Crystal record: LiLaCdF6 (P3)

This crystal was modelled from NaLaCdF6 (P3; itself a constructed crystal) by replacing Na by Li.

Method
We optimised the atoms and lattice with plane-wave PBEsol in VASP, keeping the symmetry. We then ran the hybrid HSE06 (Quantum ESPRESSO) on the result. For comparison we relaxed it with the machine-learned potential PET-MAD-S 1.6 and r2SCAN (VASP).

Computing times, on virtual CPUs of a shared Intel Xeon server
Method | k-points | One run
PBEsol (VASP) | 5×5×7 | not given
r2SCAN (VASP) | 5×5×7 | not given
r2SCANh (VASP) | 3×3×4 | not given
HSE06 (Quantum ESPRESSO) | 3×3×4 | 8.7 min on 16 CPUs
RPA@r2SCAN (VASP) | n/a | not given
HSE06+BSE (VASP) | 4×4×5 | not given
PET-MAD-S 1.6 | n/a | under 1 s on 1 CPU
One run is the wall time to compute the 9-atom cell from scratch, at fixed geometry with those k-points, plus any analysis of its bands, orbitals and charges, which differs between methods. The time of a method with +BSE in its name includes its semilocal bands and screening, but not the run whose gap it borrows. The RPA's time for a cell covers about twenty starts of its program, on the primitive cell and several k-meshes, which count as one run.

The HSE06 k-mesh misses a band edge, which was reached by a step of 0.10 eV along the PBEsol bands.

Structure
The crystal is trigonal, P3 (No. 143), with a = 5.731 Å, c = 3.837 Å. Its sites are F 3d (0.0809, 0.3751, 0.795), 3d (0.3625, 0.2713, 0.275); Li 1a (0, 0, 0.032); Cd 1c (2/3, 1/3, 0.775); La 1b (1/3, 2/3, 0.297). Li has 6 F at 2.09 to 2.16 Å.

Properties
Property | PBEsol | HSE06 | PET-MAD-S 1.6 | r2SCAN
Band gap (eV) | 5.03 | 7.15 | n/a | 5.90
Formation energy (eV/atom) | −3.202 | n/a | −3.508 | −3.512
Volume per atom (Å³) | 12.13 | n/a | 12.10 | 12.15
Mean static permittivity | 14.0 | n/a | n/a | n/a
Bulk modulus (GPa) | 72 | n/a | 71 | n/a
Harmonic-mean electron mass (m_e) | 0.610 | n/a | n/a | 0.638

In PBEsol the gap is indirect; the valence edge is mainly F p; the conduction edge is mainly Cd s. TM in the program VASP has no result, as its relaxation didn't settle in 14 steps.

Stability
At 0 K, PBEsol finds no imaginary vibration at the zone centre. The RPA's numerical error is about 5 meV per atom in a crystal with a clear gap and 15 in one without, or at times three times that, so it doesn't resolve smaller differences. In RPA@r2SCAN (VASP), at the PBEsol geometry and so with some strain energy, this crystal's formation energy from the elements is −3.371 eV/atom.